Relaxed structures: ScAl2CNO

In ScAl2CNO, every C atom was replaced by Si or Ge. Each began in the structure of ScAl2CNO, and the atoms and the lattice relaxed within its symmetry.

ScAl2CNO (R-3m), relaxed in PBEsol (VASP):
{"group": "R-3m", "cell": {"a": 3.225, "c": 44.319}, "sites": [["Al", "6c", 0, 0, 0.1175], ["Al", "6c", 0, 0, 0.2684], ["C", "6c", 0, 0, 0.1992], ["N", "6c", 0, 0, 0.0736], ["O", "6c", 0, 0, 0.3104], ["Sc", "3a", 0, 0, 0], ["Sc", "3b", 0, 0, 0.5]]}

ScAl2SiNO (R-3m), unstable to distortion according to a learned potential, relaxed in PBEsol (VASP):
{"group": "R-3m", "cell": {"a": 3.173, "c": 55.217}, "sites": [["Al", "6c", 0, 0, 0.0973], ["Al", "6c", 0, 0, 0.2805], ["N", "6c", 0, 0, 0.0621], ["O", "6c", 0, 0, 0.3134], ["Sc", "3a", 0, 0, 0], ["Sc", "3b", 0, 0, 0.5], ["Si", "6c", 0, 0, 0.2044]]}

ScAl2GeNO (R-3m), unstable to distortion according to a learned potential, relaxed in PBEsol (VASP):
{"group": "R-3m", "cell": {"a": 3.152, "c": 57.849}, "sites": [["Al", "6c", 0, 0, 0.0931], ["Al", "6c", 0, 0, 0.2828], ["Ge", "6c", 0, 0, 0.2045], ["N", "6c", 0, 0, 0.0588], ["O", "6c", 0, 0, 0.3146], ["Sc", "3a", 0, 0, 0], ["Sc", "3b", 0, 0, 0.5]]}
